Relaxed structures from a DFT study of these cases:
- HfCl4 adsorbed on a full inhibitor layer of trimethoxy(propyl)silane (bound by Si(nPr)(OMe)3 → SiC5H13O2* + CH3O*; 1.7 per nm²) on bare TiN(100)
- the reaction HfCl4 → HfCl3* + Cl* at a full inhibitor layer of trimethoxy(propyl)silane (bound by Si(nPr)(OMe)3 → SiC5H13O2* + CH3O*; 1.7 per nm²) on bare TiN(100)
- the reaction [CH3O]* + HfCl4 → Cl* + [CH3O]HfCl3 at a full inhibitor layer of trimethoxy(propyl)silane (bound by Si(nPr)(OMe)3 → SiC5H13O2* + CH3O*; 1.7 per nm²) on bare TiN(100)
- HfCl4 adsorbed on a full inhibitor layer of trimethoxy(propyl)silane (bound by Si(nPr)(OMe)3 → SiC5H13O2* + CH3O*; 1.7 per nm²), less one molecule per cell, on bare TiN(100)
- the reaction [CH3O]* + HfCl4 → Cl* + [CH3O]HfCl3* at a full inhibitor layer of trimethoxy(propyl)silane (bound by Si(nPr)(OMe)3 → SiC5H13O2* + CH3O*; 1.7 per nm²), less one molecule per cell, on bare TiN(100)

They can include metastable forms and reference structures, such as a clean host or a free molecule. Learned potentials proposed many of the starting structures, and made any amorphous part.

A slab (C18Cl4H48HfN80O9Si3Ti80), relaxed in r2SCAN+rVV10 with the first 80 atoms held:
243
Lattice="13.3585 0 0 0 13.3585 0 0 0 27.5" pbc="T T F"
N 0 0 6
N 6.679 0 6
Ti 4.676 0.668 6
Ti 11.355 0.668 6
N 2.672 1.336 6
N 9.351 1.336 6
Ti 0.668 2.004 6
Ti 7.347 2.004 6
N 5.343 2.672 6
N 12.023 2.672 6
Ti 3.34 3.34 6
Ti 10.019 3.34 6
N 1.336 4.008 6
N 8.015 4.008 6
Ti 6.011 4.676 6
Ti 12.691 4.676 6
N 4.008 5.343 6
N 10.687 5.343 6
Ti 2.004 6.011 6
Ti 8.683 6.011 6
N 0 6.679 6
N 6.679 6.679 6
Ti 4.676 7.347 6
Ti 11.355 7.347 6
N 2.672 8.015 6
N 9.351 8.015 6
Ti 0.668 8.683 6
Ti 7.347 8.683 6
N 5.343 9.351 6
N 12.023 9.351 6
Ti 3.34 10.019 6
Ti 10.019 10.019 6
N 1.336 10.687 6
N 8.015 10.687 6
Ti 6.011 11.355 6
Ti 12.691 11.355 6
N 4.008 12.023 6
N 10.687 12.023 6
Ti 2.004 12.691 6
Ti 8.683 12.691 6
Ti 0 0 8.112
Ti 6.679 0 8.112
N 4.676 0.668 8.112
N 11.355 0.668 8.112
Ti 2.672 1.336 8.112
Ti 9.351 1.336 8.112
N 0.668 2.004 8.112
N 7.347 2.004 8.112
Ti 5.343 2.672 8.112
Ti 12.023 2.672 8.112
N 3.34 3.34 8.112
N 10.019 3.34 8.112
Ti 1.336 4.008 8.112
Ti 8.015 4.008 8.112
N 6.011 4.676 8.112
N 12.691 4.676 8.112
Ti 4.008 5.343 8.112
Ti 10.687 5.343 8.112
N 2.004 6.011 8.112
N 8.683 6.011 8.112
Ti 0 6.679 8.112
Ti 6.679 6.679 8.112
N 4.676 7.347 8.112
N 11.355 7.347 8.112
Ti 2.672 8.015 8.112
Ti 9.351 8.015 8.112
N 0.668 8.683 8.112
N 7.347 8.683 8.112
Ti 5.343 9.351 8.112
Ti 12.023 9.351 8.112
N 3.34 10.019 8.112
N 10.019 10.019 8.112
Ti 1.336 10.687 8.112
Ti 8.015 10.687 8.112
N 6.011 11.355 8.112
N 12.691 11.355 8.112
Ti 4.008 12.023 8.112
Ti 10.687 12.023 8.112
N 2.004 12.691 8.112
N 8.683 12.691 8.112
N 6.677 0.006 10.239
Ti 11.371 0.641 10.216
Ti 4.653 0.7 10.22
N 9.352 1.329 10.234
Ti 0.693 1.968 10.204
Ti 7.336 1.995 10.193
N 5.345 2.676 10.241
N 12.037 2.662 10.236
Ti 3.347 3.331 10.213
Ti 10.02 3.336 10.222
N 1.336 4.002 10.223
N 8.003 4.005 10.236
Ti 5.972 4.669 10.203
Ti 12.688 4.688 10.212
N 10.691 5.347 10.237
Ti 2.029 6.024 10.222
Ti 8.699 6.025 10.226
N 0.005 6.67 10.212
N 6.676 6.682 10.228
Ti 11.354 7.349 10.174
Ti 4.661 7.351 10.209
N 2.674 8.022 10.244
Ti 0.66 8.661 10.233
Ti 7.356 8.704 10.225
N 5.344 9.355 10.247
Ti 3.343 10.008 10.198
N 1.338 10.69 10.238
N 8.025 10.687 10.243
Ti 6.034 11.363 10.232
Ti 12.676 11.352 10.227
N 4.004 12.025 10.234
N 10.685 12.014 10.246
Ti 1.989 12.726 10.2
Ti 8.694 12.672 10.211
N 2.671 1.342 10.261
N 4.005 5.345 10.255
N 9.358 8.016 10.262
N 12.014 9.346 10.254
N -0.001 13.349 10.255
Ti 10.011 10.008 10.403
Ti 9.432 1.329 12.211
Ti 12.042 2.663 12.213
Ti 1.356 4.002 12.2
Ti 8.039 4.086 12.206
Ti 10.671 5.235 12.22
Ti 0.102 6.629 12.238
Ti 6.646 6.651 12.207
Ti 1.274 10.724 12.207
Ti 4.019 12.116 12.197
N 4.667 0.679 12.33
N 11.356 0.688 12.345
N 0.665 2.012 12.323
Ti 5.21 2.734 12.282
N 3.322 3.356 12.32
N 6.019 4.676 12.302
N 4.677 7.369 12.303
Ti 2.631 7.924 12.282
Ti 9.197 7.968 12.347
N 0.67 8.688 12.346
Ti 5.461 9.343 12.288
Ti 12.102 9.388 12.273
Ti 7.987 10.74 12.322
N 5.977 11.374 12.339
Ti 10.704 12.055 12.348
N 2.018 12.687 12.315
N 8.687 12.728 12.315
Ti 6.667 13.275 12.275
N 10.027 3.327 12.399
N 12.695 4.649 12.354
N 2.012 5.99 12.369
N 8.665 5.98 12.366
N 7.321 8.673 12.355
N 12.704 11.329 12.352
Ti 13.356 13.35 12.41
Ti 2.639 1.318 12.536
Ti 4.009 5.385 12.48
N 10.03 9.982 12.55
N 7.396 2.05 12.697
N 3.319 10.064 12.666
N 11.344 7.249 12.764
O 2.677 1.493 14.391
Si 7.037 1.898 14.353
O 4.208 5.497 14.38
Si 11.77 7.146 14.405
Si 3.454 9.847 14.351
O 6.655 0.278 14.489
O 5.603 2.704 14.54
O 0.036 6.713 14.455
O 10.634 12.021 14.458
H 5.745 6.865 14.571
O 2.678 8.401 14.622
O 5.073 9.557 14.585
Hf 10.025 10.128 14.69
H 0.129 4.658 14.771
O 11.869 8.837 14.795
Cl 0.043 13.219 14.815
H 10.911 0.643 14.913
H 2.296 3.446 14.894
H 6.196 5.164 14.857
H 1.659 5.561 14.904
Cl 8.86 7.903 14.927
Cl 7.802 10.997 14.854
H 2.998 12.166 14.899
H 9.221 0.015 15.025
H 4.65 0.309 15.038
H 0.887 2.331 14.972
C 5.389 5.902 14.985
C 1.967 2.424 15.145
C 0.595 5.577 15.132
H 0.537 9.117 15.065
H 5.477 12.082 15.08
C 10.278 13.165 15.213
H 9.261 2.355 15.284
H 1.683 11.179 15.323
C 5.574 13.145 15.293
C 2.777 11.215 15.406
H 9.995 5.75 15.458
H 12.862 10.513 15.499
H 4.241 3.74 15.65
H 11.59 5.049 15.617
H 6.622 8.703 15.629
C 12.976 9.429 15.551
C 8.239 2.431 15.674
C 11.034 5.992 15.678
C 4.992 2.975 15.81
C 5.643 9.121 15.832
H 8.089 3.505 15.86
H 3.13 6.859 15.91
C 2.588 7.804 15.921
H 5.256 6.062 16.066
H 4.529 2.074 16.207
H 2.139 2.274 16.219
H 0.447 5.661 16.21
H 1.542 7.627 16.158
H 5.017 8.361 16.295
H 10.423 12.963 16.276
H 5.811 13.272 16.353
H 5.748 3.347 16.506
H 5.758 9.971 16.504
H 12.916 9.104 16.589
H 2.998 8.469 16.682
H 8.132 0.569 16.776
H 2.824 0.139 16.932
C 3.156 11.363 16.887
C 8.127 1.641 16.991
H 4.243 11.416 16.994
C 11.147 6.559 17.103
Cl 10.324 10.303 17.132
H 10.627 7.519 17.159
H 12.198 6.773 17.337
H 7.162 1.847 17.466
H 10.225 1.783 17.507
H 2.842 10.481 17.456
H 1.438 12.562 17.45
C 2.527 12.61 17.497
C 9.25 1.962 17.968
H 9.523 5.423 17.954
H 11.097 4.641 18.12
C 10.584 5.606 18.145
H 9.217 3.007 18.278
H 2.828 12.739 18.539
H 9.186 1.338 18.861
H 10.676 6.015 19.153

A slab (C18Cl4H48HfN80O9Si3Ti80), relaxed in r2SCAN+rVV10 with the first 80 atoms held:
243
Lattice="13.3585 0 0 0 13.3585 0 0 0 27.5" pbc="T T F"
N 0 0 6
N 6.679 0 6
Ti 4.676 0.668 6
Ti 11.355 0.668 6
N 2.672 1.336 6
N 9.351 1.336 6
Ti 0.668 2.004 6
Ti 7.347 2.004 6
N 5.343 2.672 6
N 12.023 2.672 6
Ti 3.34 3.34 6
Ti 10.019 3.34 6
N 1.336 4.008 6
N 8.015 4.008 6
Ti 6.011 4.676 6
Ti 12.691 4.676 6
N 4.008 5.343 6
N 10.687 5.343 6
Ti 2.004 6.011 6
Ti 8.683 6.011 6
N 0 6.679 6
N 6.679 6.679 6
Ti 4.676 7.347 6
Ti 11.355 7.347 6
N 2.672 8.015 6
N 9.351 8.015 6
Ti 0.668 8.683 6
Ti 7.347 8.683 6
N 5.343 9.351 6
N 12.023 9.351 6
Ti 3.34 10.019 6
Ti 10.019 10.019 6
N 1.336 10.687 6
N 8.015 10.687 6
Ti 6.011 11.355 6
Ti 12.691 11.355 6
N 4.008 12.023 6
N 10.687 12.023 6
Ti 2.004 12.691 6
Ti 8.683 12.691 6
Ti 0 0 8.112
Ti 6.679 0 8.112
N 4.676 0.668 8.112
N 11.355 0.668 8.112
Ti 2.672 1.336 8.112
Ti 9.351 1.336 8.112
N 0.668 2.004 8.112
N 7.347 2.004 8.112
Ti 5.343 2.672 8.112
Ti 12.023 2.672 8.112
N 3.34 3.34 8.112
N 10.019 3.34 8.112
Ti 1.336 4.008 8.112
Ti 8.015 4.008 8.112
N 6.011 4.676 8.112
N 12.691 4.676 8.112
Ti 4.008 5.343 8.112
Ti 10.687 5.343 8.112
N 2.004 6.011 8.112
N 8.683 6.011 8.112
Ti 0 6.679 8.112
Ti 6.679 6.679 8.112
N 4.676 7.347 8.112
N 11.355 7.347 8.112
Ti 2.672 8.015 8.112
Ti 9.351 8.015 8.112
N 0.668 8.683 8.112
N 7.347 8.683 8.112
Ti 5.343 9.351 8.112
Ti 12.023 9.351 8.112
N 3.34 10.019 8.112
N 10.019 10.019 8.112
Ti 1.336 10.687 8.112
Ti 8.015 10.687 8.112
N 6.011 11.355 8.112
N 12.691 11.355 8.112
Ti 4.008 12.023 8.112
Ti 10.687 12.023 8.112
N 2.004 12.691 8.112
N 8.683 12.691 8.112
N 6.677 0.005 10.239
Ti 4.658 0.693 10.233
Ti 11.358 0.655 10.215
N 9.349 1.335 10.222
Ti 0.694 1.979 10.208
Ti 7.337 1.999 10.206
N 5.342 2.675 10.246
N 12.038 2.666 10.231
Ti 3.343 3.326 10.222
Ti 10.018 3.335 10.214
N 1.336 4.005 10.233
N 8.001 4.005 10.228
Ti 5.97 4.67 10.21
Ti 12.693 4.691 10.218
N 10.691 5.349 10.228
Ti 2.025 6.024 10.237
Ti 8.69 6.007 10.219
N 0.008 6.672 10.229
N 6.674 6.678 10.228
Ti 4.66 7.349 10.217
Ti 11.368 7.352 10.18
N 2.671 8.021 10.249
N 9.355 8.016 10.235
Ti 0.659 8.664 10.24
Ti 7.334 8.694 10.227
N 12.024 9.348 10.241
N 5.34 9.354 10.239
Ti 3.345 10.005 10.198
Ti 10.039 10.019 10.212
N 1.34 10.69 10.24
N 8.024 10.688 10.223
Ti 12.682 11.347 10.243
Ti 6.014 11.367 10.232
N 4.003 12.023 10.235
Ti 2.002 12.719 10.214
Ti 8.689 12.694 10.212
N 13.356 13.353 10.247
N 2.668 1.339 10.267
N 4.002 5.341 10.264
N 10.687 12.023 10.256
Ti 9.45 1.325 12.206
Ti 12.043 2.682 12.209
Ti 1.353 4.003 12.218
Ti 8.039 4.099 12.202
Ti 10.659 5.257 12.206
Ti 6.665 6.662 12.211
Ti 9.25 8.019 12.22
Ti 1.263 10.715 12.213
Ti 8.049 10.702 12.22
Ti 4.014 12.12 12.206
N 0.65 2.007 12.339
Ti 5.209 2.714 12.288
N 3.319 3.341 12.342
N 6.027 4.674 12.315
Ti 0.089 6.625 12.27
N 4.686 7.365 12.312
Ti 2.639 7.916 12.293
N 0.662 8.686 12.342
Ti 5.49 9.352 12.283
Ti 12.037 9.457 12.288
N 10.022 10.002 12.326
Ti 10.667 12.016 12.323
N 2 12.68 12.349
N 8.693 12.702 12.327
Ti 6.691 13.243 12.272
Ti 13.32 13.343 12.294
N 4.671 0.671 12.356
N 11.349 0.682 12.356
N 10.02 3.335 12.363
N 12.684 4.657 12.366
N 2.004 5.991 12.403
N 8.679 6.007 12.396
N 7.366 8.679 12.412
N 6.018 11.362 12.375
N 12.686 11.354 12.396
Ti 4.015 5.375 12.491
Ti 2.614 1.31 12.556
N 7.393 2.028 12.628
N 3.332 10.06 12.649
N 11.291 7.306 12.696
Si 7.117 1.889 14.299
Si 11.683 7.443 14.344
Si 3.501 9.841 14.326
O 2.567 1.414 14.422
O 4.221 5.454 14.393
O 6.869 0.248 14.514
H 10.003 1.431 14.481
O 5.658 2.626 14.547
O 13.184 6.718 14.511
O 11.986 9.076 14.513
O 5.137 9.57 14.516
H 9.275 10.092 14.502
H 5.714 6.862 14.638
O 2.753 8.381 14.58
H 8.163 11.518 14.617
H 10.909 3.763 14.721
H 0.662 9.203 14.823
H 6.194 5.171 14.943
H 8.663 7.399 14.875
O 10.182 11.901 14.872
H 0.811 2.338 14.987
H 2.269 3.372 14.993
H 8.468 3.709 15.044
C 5.364 5.889 15.039
C 9.066 11.03 15.019
H 3.285 12.156 15.007
H 4.888 0.176 15.132
H 12.905 4.737 15.093
C 1.889 2.355 15.194
H 1.206 5.363 15.159
H 6.931 8.945 15.25
H 1.789 11.345 15.161
H 5.797 12.008 15.178
Cl 12.862 13.206 15.156
C 0.16 5.602 15.343
C 13.098 9.531 15.3
H 13.048 10.616 15.335
C 9.809 2.044 15.375
C 8.405 2.665 15.395
C 2.856 11.217 15.388
C 5.85 13.077 15.374
C 10.934 3.043 15.544
H 10.466 5.709 15.517
H 11.905 2.544 15.553
H 2.937 6.647 15.649
C 5.989 9.335 15.634
H 4.329 3.686 15.675
C 10.578 6.788 15.681
C 5.008 2.85 15.809
C 9.195 7.419 15.839
C 2.686 7.69 15.833
H 4.447 1.965 16.1
H 5.185 6.041 16.115
H 9.308 8.47 16.118
H 8.85 10.797 16.067
H 9.826 1.353 16.223
H 1.678 7.781 16.238
H 6.181 10.263 16.177
H 2.02 2.151 16.265
H 5.551 8.603 16.314
H 13.031 9.137 16.314
H 8.053 2.731 16.431
H 0.026 5.862 16.396
H 6.115 13.25 16.419
H 10.834 3.584 16.489
H 3.392 8.117 16.549
H 5.753 3.092 16.571
H 8.203 5.648 16.601
H 11.126 6.878 16.629
Hf 10.929 12.614 16.619
C 8.357 6.692 16.884
C 3.041 11.166 16.911
H 7.375 7.152 17.01
H 4.093 10.986 17.16
H 3.131 13.311 17.177
H 2.481 10.32 17.324
H 1.517 12.642 17.366
C 2.573 12.458 17.572
Cl 8.73 12.963 17.552
Cl 11.419 10.668 17.815
H 8.858 6.703 17.855
Cl 11.846 0.92 18.093
H 2.712 12.428 18.654

A slab (C17ClH45N80O8Si3Ti80), relaxed in r2SCAN+rVV10 with the first 80 atoms held:
234
Lattice="13.3585 0 0 0 13.3585 0 0 0 27.5" pbc="T T F"
N 0 0 6
N 6.679 0 6
Ti 4.676 0.668 6
Ti 11.355 0.668 6
N 2.672 1.336 6
N 9.351 1.336 6
Ti 0.668 2.004 6
Ti 7.347 2.004 6
N 5.343 2.672 6
N 12.023 2.672 6
Ti 3.34 3.34 6
Ti 10.019 3.34 6
N 1.336 4.008 6
N 8.015 4.008 6
Ti 6.011 4.676 6
Ti 12.691 4.676 6
N 4.008 5.343 6
N 10.687 5.343 6
Ti 2.004 6.011 6
Ti 8.683 6.011 6
N 0 6.679 6
N 6.679 6.679 6
Ti 4.676 7.347 6
Ti 11.355 7.347 6
N 2.672 8.015 6
N 9.351 8.015 6
Ti 0.668 8.683 6
Ti 7.347 8.683 6
N 5.343 9.351 6
N 12.023 9.351 6
Ti 3.34 10.019 6
Ti 10.019 10.019 6
N 1.336 10.687 6
N 8.015 10.687 6
Ti 6.011 11.355 6
Ti 12.691 11.355 6
N 4.008 12.023 6
N 10.687 12.023 6
Ti 2.004 12.691 6
Ti 8.683 12.691 6
Ti 0 0 8.112
Ti 6.679 0 8.112
N 4.676 0.668 8.112
N 11.355 0.668 8.112
Ti 2.672 1.336 8.112
Ti 9.351 1.336 8.112
N 0.668 2.004 8.112
N 7.347 2.004 8.112
Ti 5.343 2.672 8.112
Ti 12.023 2.672 8.112
N 3.34 3.34 8.112
N 10.019 3.34 8.112
Ti 1.336 4.008 8.112
Ti 8.015 4.008 8.112
N 6.011 4.676 8.112
N 12.691 4.676 8.112
Ti 4.008 5.343 8.112
Ti 10.687 5.343 8.112
N 2.004 6.011 8.112
N 8.683 6.011 8.112
Ti 0 6.679 8.112
Ti 6.679 6.679 8.112
N 4.676 7.347 8.112
N 11.355 7.347 8.112
Ti 2.672 8.015 8.112
Ti 9.351 8.015 8.112
N 0.668 8.683 8.112
N 7.347 8.683 8.112
Ti 5.343 9.351 8.112
Ti 12.023 9.351 8.112
N 3.34 10.019 8.112
N 10.019 10.019 8.112
Ti 1.336 10.687 8.112
Ti 8.015 10.687 8.112
N 6.011 11.355 8.112
N 12.691 11.355 8.112
Ti 4.008 12.023 8.112
Ti 10.687 12.023 8.112
N 2.004 12.691 8.112
N 8.683 12.691 8.112
N 6.675 0.007 10.236
Ti 4.664 0.691 10.235
Ti 11.376 0.665 10.2
N 9.354 1.334 10.227
Ti 0.693 1.97 10.209
Ti 7.338 2.001 10.202
N 5.342 2.675 10.247
N 12.039 2.67 10.235
Ti 3.343 3.328 10.22
Ti 10.015 3.333 10.225
N 1.336 4.003 10.233
N 8.002 4.005 10.233
Ti 5.974 4.67 10.213
Ti 12.693 4.688 10.222
N 10.691 5.346 10.234
Ti 2.024 6.026 10.238
Ti 8.692 6.008 10.222
N 0.007 6.67 10.23
N 6.673 6.677 10.228
Ti 4.658 7.348 10.218
Ti 11.367 7.348 10.19
N 2.668 8.021 10.248
N 9.353 8.014 10.238
Ti 0.654 8.663 10.244
Ti 7.33 8.689 10.226
N 5.338 9.354 10.238
N 12.024 9.35 10.24
Ti 3.343 10.006 10.204
Ti 10.038 10.006 10.209
N 1.342 10.689 10.239
N 8.025 10.687 10.228
Ti 6.011 11.365 10.227
Ti 12.698 11.353 10.222
N 4 12.025 10.233
N 10.687 12.023 10.23
Ti 1.994 12.726 10.212
Ti 8.675 12.702 10.211
N 2.672 1.34 10.267
N 4.002 5.343 10.263
N 0 13.354 10.253
Ti 9.451 1.321 12.212
Ti 12.045 2.676 12.217
Ti 1.355 4.005 12.217
Ti 8.04 4.094 12.21
Ti 10.658 5.249 12.216
Ti 6.663 6.66 12.212
Ti 9.247 8.03 12.226
Ti 1.255 10.717 12.212
Ti 8.049 10.701 12.212
Ti 10.682 12.016 12.221
Ti 4.015 12.12 12.201
N 11.345 0.678 12.324
N 0.657 2.01 12.335
Ti 5.213 2.718 12.286
N 3.324 3.344 12.335
N 6.027 4.673 12.32
Ti 0.088 6.629 12.269
N 4.681 7.365 12.315
Ti 2.63 7.916 12.29
Ti 5.483 9.35 12.28
Ti 12.032 9.455 12.282
N 2.007 12.682 12.341
Ti 6.695 13.234 12.271
N 4.675 0.668 12.354
N 10.026 3.33 12.396
N 12.687 4.657 12.373
N 2.002 5.991 12.406
N 8.678 6.007 12.399
N 0.655 8.691 12.352
N 7.36 8.681 12.412
N 10.012 10.015 12.361
N 12.679 11.348 12.354
N 6.018 11.358 12.375
N 8.707 12.693 12.357
Ti 13.327 13.345 12.39
Ti 2.624 1.313 12.548
Ti 4.015 5.376 12.484
N 3.326 10.059 12.634
N 7.396 2.022 12.656
N 11.296 7.308 12.683
Si 7.1 1.854 14.317
Si 11.658 7.431 14.334
Si 3.462 9.846 14.313
O 2.624 1.456 14.415
O 4.213 5.456 14.397
O 6.827 0.212 14.517
O 13.17 6.738 14.54
O 11.879 9.069 14.532
O 5.096 9.566 14.522
H 9.964 1.237 14.578
O 5.656 2.623 14.562
H 5.73 6.842 14.625
O 2.687 8.403 14.575
H 8.618 7.32 14.812
Cl 13.068 13.207 14.847
H 2.242 3.42 14.904
H 3.191 12.176 14.941
H 0.835 2.303 14.99
H 6.181 5.15 14.959
C 5.36 5.881 15.039
H 4.836 0.17 15.112
H 8.632 3.512 15.119
H 12.836 4.746 15.065
H 1.729 11.329 15.147
H 5.714 11.983 15.133
C 1.915 2.394 15.16
H 1.148 5.334 15.178
H 11.061 3.317 15.292
C 0.104 5.593 15.348
H 6.895 8.969 15.259
C 5.788 13.047 15.348
H 10.4 5.649 15.43
H 0.391 9.357 15.37
C 2.805 11.232 15.353
C 8.397 2.497 15.479
C 12.712 9.656 15.539
H 12.623 10.739 15.463
C 9.695 1.681 15.55
H 2.922 6.662 15.624
C 10.528 6.723 15.63
C 5.937 9.324 15.641
H 4.307 3.677 15.667
C 5.002 2.855 15.816
C 9.154 7.382 15.769
C 2.633 7.694 15.817
C 10.879 2.514 16.015
H 9.278 8.449 15.988
H 11.783 1.91 16.089
H 4.454 1.966 16.122
H 5.179 6.056 16.113
H 9.548 0.816 16.204
H 2.092 2.253 16.237
H 1.618 7.743 16.213
H 6.099 10.244 16.208
H 5.511 8.564 16.297
H 13.315 5.83 16.405
H 6.035 13.197 16.404
H 7.994 2.636 16.489
H 3.316 8.137 16.548
H 12.389 9.324 16.532
H 5.741 3.127 16.574
H 8.147 5.66 16.609
H 11.054 6.771 16.594
C 8.314 6.713 16.85
C 3.022 11.229 16.872
H 10.674 2.982 16.983
H 7.336 7.186 16.96
H 3.06 0.023 17.077
H 4.083 11.091 17.107
H 2.499 10.377 17.321
H 1.467 12.681 17.271
C 2.524 12.527 17.499
H 8.82 6.756 17.818
H 2.659 12.533 18.582

A molecule (CCl3H3HfO), relaxed in r2SCAN+rVV10:
9
CCl3H3HfO
C -0.723 -0.78 -1.365
O -0.129 -0.136 -0.266
H -1.759 -0.454 -1.464
H -0.176 -0.529 -2.275
H -0.697 -1.86 -1.214
Hf 0.643 0.694 1.21
Cl 1.282 -0.95 2.723
Cl 2.493 1.902 0.491
Cl -0.933 2.113 2.159

A slab (C12Cl4H32HfN80O6Si2Ti80), relaxed in r2SCAN+rVV10 with the first 80 atoms held:
217
Lattice="13.3585 0 0 0 13.3585 0 0 0 25" pbc="T T F"
N 0 0 6
N 6.679 0 6
Ti 4.676 0.668 6
Ti 11.355 0.668 6
N 2.672 1.336 6
N 9.351 1.336 6
Ti 0.668 2.004 6
Ti 7.347 2.004 6
N 5.343 2.672 6
N 12.023 2.672 6
Ti 3.34 3.34 6
Ti 10.019 3.34 6
N 1.336 4.008 6
N 8.015 4.008 6
Ti 6.011 4.676 6
Ti 12.691 4.676 6
N 4.008 5.343 6
N 10.687 5.343 6
Ti 2.004 6.011 6
Ti 8.683 6.011 6
N 0 6.679 6
N 6.679 6.679 6
Ti 4.676 7.347 6
Ti 11.355 7.347 6
N 2.672 8.015 6
N 9.351 8.015 6
Ti 0.668 8.683 6
Ti 7.347 8.683 6
N 5.343 9.351 6
N 12.023 9.351 6
Ti 3.34 10.019 6
Ti 10.019 10.019 6
N 1.336 10.687 6
N 8.015 10.687 6
Ti 6.011 11.355 6
Ti 12.691 11.355 6
N 4.008 12.023 6
N 10.687 12.023 6
Ti 2.004 12.691 6
Ti 8.683 12.691 6
Ti 0 0 8.112
Ti 6.679 0 8.112
N 4.676 0.668 8.112
N 11.355 0.668 8.112
Ti 2.672 1.336 8.112
Ti 9.351 1.336 8.112
N 0.668 2.004 8.112
N 7.347 2.004 8.112
Ti 5.343 2.672 8.112
Ti 12.023 2.672 8.112
N 3.34 3.34 8.112
N 10.019 3.34 8.112
Ti 1.336 4.008 8.112
Ti 8.015 4.008 8.112
N 6.011 4.676 8.112
N 12.691 4.676 8.112
Ti 4.008 5.343 8.112
Ti 10.687 5.343 8.112
N 2.004 6.011 8.112
N 8.683 6.011 8.112
Ti 0 6.679 8.112
Ti 6.679 6.679 8.112
N 4.676 7.347 8.112
N 11.355 7.347 8.112
Ti 2.672 8.015 8.112
Ti 9.351 8.015 8.112
N 0.668 8.683 8.112
N 7.347 8.683 8.112
Ti 5.343 9.351 8.112
Ti 12.023 9.351 8.112
N 3.34 10.019 8.112
N 10.019 10.019 8.112
Ti 1.336 10.687 8.112
Ti 8.015 10.687 8.112
N 6.011 11.355 8.112
N 12.691 11.355 8.112
Ti 4.008 12.023 8.112
Ti 10.687 12.023 8.112
N 2.004 12.691 8.112
N 8.683 12.691 8.112
N 13.352 -0.001 10.234
Ti 4.703 0.677 10.214
N 2.67 1.343 10.221
Ti 0.633 1.991 10.204
Ti 7.341 1.997 10.16
N 5.35 2.673 10.219
Ti 10.029 3.301 10.243
Ti 3.356 3.365 10.204
N 1.333 4.004 10.227
Ti 5.976 4.675 10.21
Ti 12.679 4.677 10.224
N 10.683 5.339 10.238
Ti 2.016 6.017 10.204
Ti 8.685 6.004 10.23
N 0.006 6.674 10.236
N 6.676 6.676 10.233
Ti 4.669 7.317 10.204
Ti 11.361 7.35 10.198
N 2.673 8.018 10.231
N 9.355 8.016 10.239
Ti 0.645 8.676 10.227
Ti 7.346 8.68 10.212
N 5.348 9.35 10.235
N 12.022 9.352 10.246
Ti 3.355 10.008 10.199
Ti 10.041 10.029 10.233
N 1.34 10.68 10.229
N 8.023 10.694 10.241
Ti 6.029 11.383 10.234
Ti 12.679 11.363 10.223
N 4.013 12.023 10.226
Ti 1.995 12.691 10.192
Ti 8.689 12.724 10.24
N 6.689 0.012 10.268
N 9.343 1.337 10.294
N 12.02 2.662 10.259
N 8.005 3.995 10.258
N 4 5.347 10.255
N 10.683 12.031 10.257
Ti 11.35 0.663 10.415
Ti 2.664 1.318 12.187
Ti 1.358 3.985 12.205
Ti 8.023 4.082 12.241
Ti 10.646 5.262 12.221
Ti 6.656 6.673 12.216
Ti 2.687 8.039 12.215
Ti 9.249 8.031 12.234
Ti 5.362 9.371 12.225
Ti 1.377 10.671 12.208
Ti 8.024 10.686 12.226
Ti 3.992 12.015 12.203
N 4.65 0.66 12.31
N 0.702 2.006 12.321
Ti 5.195 2.742 12.251
Ti 12.069 2.722 12.348
N 3.301 3.343 12.338
N 6.002 4.695 12.326
N 12.702 4.69 12.329
N 2.004 6.023 12.348
Ti 0.117 6.62 12.27
N 4.679 7.367 12.341
Ti 12.068 9.463 12.29
N 2.055 12.673 12.287
Ti 0.085 13.312 12.306
Ti 6.637 13.257 12.339
Ti 9.395 1.34 12.403
N 10.008 3.351 12.394
N 8.667 6.011 12.4
N 0.683 8.687 12.352
N 7.336 8.683 12.395
N 3.35 10.015 12.381
N 10.006 9.991 12.351
N 6.005 11.349 12.415
N 12.73 11.337 12.35
Ti 10.65 11.978 12.36
N 8.664 12.68 12.367
Ti 3.98 5.382 12.526
N 11.403 0.651 12.565
N 11.318 7.314 12.677
N 7.291 2.105 12.817
Si 11.693 7.428 14.331
O 5.18 2.579 14.35
O 3.938 5.457 14.401
Si 6.768 2.021 14.456
O 13.2 6.742 14.481
O 11.92 9.068 14.533
O 10.742 11.963 14.469
O 6.547 0.364 14.618
Hf 11.607 0.431 14.748
H 9.071 8.175 14.69
Cl 0.612 13.156 14.826
H 3.701 1.217 14.85
Cl 12.202 2.878 14.925
Cl 9.312 1.18 14.978
H 3.094 7.262 14.978
H 9.806 10.226 15
H 8.763 11.677 14.959
H 3.321 2.958 15.086
H 1.286 5.451 15.14
C 4.09 2.192 15.171
H 4.843 7.117 15.235
C 9.755 11.29 15.226
H 6.486 4.987 15.295
H 10.341 5.656 15.276
C 3.899 6.549 15.251
H 0.468 9.432 15.271
H 8.311 6.782 15.406
C 0.427 5.985 15.547
C 10.484 6.713 15.539
C 9.141 7.478 15.545
C 12.782 9.612 15.544
H 6.295 11.896 15.489
H 12.593 10.681 15.609
H 8.396 3.421 15.668
C 6.428 12.934 15.796
C 7.37 3.104 15.876
H 13.069 5.269 15.949
H 4.408 2.114 16.215
C 6.526 4.346 16.183
H 3.711 6.231 16.287
H 0.768 6.665 16.33
H 9.923 11.464 16.292
H 5.485 4.087 16.379
H 7.333 13.02 16.403
H 5.559 13.243 16.383
H 10.91 6.695 16.549
H 12.571 9.146 16.511
H 7.47 2.477 16.773
C 8.941 8.291 16.816
H 8.028 8.888 16.768
H 9.778 8.971 16.984
Cl 11.577 0.063 17.168
H 8.15 5.346 17.221
C 7.094 5.11 17.372
H 6.558 6.048 17.541
H 8.868 7.63 17.683
H 7.026 4.515 18.286
